Relaxed surfaces of Mg2Sn2AsP3 (C2)

Miller indices refer to the conventional cell with roughly a = 13.1 Å, b = 6.0 Å, c = 6.0 Å, beta = 116.9°. A slab's termination, or an adsorbate's site, needn't be the most stable one. Unless it was free, the lattice is the bulk crystal's, which may come from another functional.

A (100) slab (4 As, 8 Mg, 12 P and 8 Sn atoms), relaxed in r2SCAN+rVV10:
32
Lattice="5.9495 0 0 0 11.8221 0 0 0 25.878" pbc="T T F"
As 5.297 8.086 7.037
P 3.534 9.605 7.152
Sn 1.502 8.808 8.556
Sn 2.253 3.659 8.785
Mg 4.706 6.227 8.757
Mg 4.196 11.343 8.804
P 2.903 1.455 9.872
P 0.089 4.4 9.951
P 2.877 7.284 10.111
P 0.148 10.362 10.085
Mg 4.554 2.842 11.321
Mg 4.521 8.812 11.414
Sn 1.49 0.076 11.504
Sn 1.463 5.838 11.558
P 0.02 1.541 12.939
As 2.995 4.232 12.939
P 0.02 7.345 12.939
As 2.995 10.341 12.939
Sn 4.527 5.838 14.32
Sn 4.5 0.076 14.374
Mg 1.469 8.812 14.464
Mg 1.436 2.842 14.557
P 3.114 7.284 15.767
P 5.842 10.362 15.793
P 5.902 4.4 15.927
P 3.088 1.455 16.006
Sn 3.737 3.659 17.093
Mg 1.285 6.227 17.121
Mg 1.794 11.343 17.074
Sn 4.488 8.808 17.322
P 2.456 9.605 18.726
As 0.694 8.086 18.841

A (100) slab with CO added as an adsorbate (8 As, 1 C, 16 Mg, 1 O, 24 P and 16 Sn atoms), relaxed in r2SCAN+rVV10 with the first 36 atoms held:
66
Lattice="-11.899 0 0 -5.9495 -11.8221 0 0 0 25.878" pbc="T T F"
As -12.552 -3.736 5.787
As -6.602 -3.736 5.787
P -8.365 -2.218 5.902
P -2.415 -2.218 5.902
Sn -10.397 -3.015 7.306
Sn -4.447 -3.015 7.306
Sn -15.595 -8.163 7.535
Sn -9.646 -8.163 7.535
Mg -13.143 -5.595 7.507
Mg -7.193 -5.595 7.507
Mg -7.703 -0.479 7.554
Mg -1.753 -0.479 7.554
P -14.946 -10.367 8.622
P -8.996 -10.367 8.622
P -11.81 -7.422 8.701
P -5.861 -7.422 8.701
P -11.751 -1.46 8.835
P -5.801 -1.46 8.835
P -9.022 -4.538 8.861
P -3.073 -4.538 8.861
Mg -13.294 -8.98 10.071
Mg -7.345 -8.98 10.071
Mg -13.327 -3.01 10.164
Mg -7.378 -3.01 10.164
Sn -16.359 -11.746 10.254
Sn -10.409 -11.746 10.254
Sn -10.436 -5.985 10.308
Sn -4.486 -5.985 10.308
P -11.879 -10.281 11.689
P -5.929 -10.281 11.689
As -14.853 -7.59 11.689
As -8.904 -7.59 11.689
P -11.879 -4.477 11.689
P -5.929 -4.477 11.689
As -8.904 -1.482 11.689
As -2.954 -1.482 11.689
Sn -7.397 -11.75 13.124
Sn -13.352 -11.745 13.123
Sn -13.319 -5.986 13.067
Sn -7.37 -5.987 13.07
Mg -10.421 -3.008 13.217
Mg -4.48 -3.009 13.21
Mg -16.411 -8.98 13.306
Mg -10.462 -8.98 13.308
P -8.782 -4.541 14.52
P -2.839 -4.539 14.51
P -11.997 -1.461 14.538
P -6.053 -1.458 14.537
P -11.943 -7.416 14.68
P -5.996 -7.424 14.682
P -14.756 -10.364 14.751
P -8.806 -10.365 14.758
Sn -14.11 -8.165 15.836
Sn -8.17 -8.153 15.838
Mg -4.159 -0.474 15.823
Mg -10.613 -5.59 15.878
Mg -4.659 -5.598 15.873
Mg -10.183 -0.375 15.907
Sn -13.363 -3.014 16.058
Sn -7.408 -3.007 16.064
C -5.688 -11.233 17.415
P -9.439 -2.208 17.462
P -3.488 -2.212 17.474
As -11.206 -3.721 17.589
As -5.257 -3.734 17.586
O -6.479 -11.009 18.185
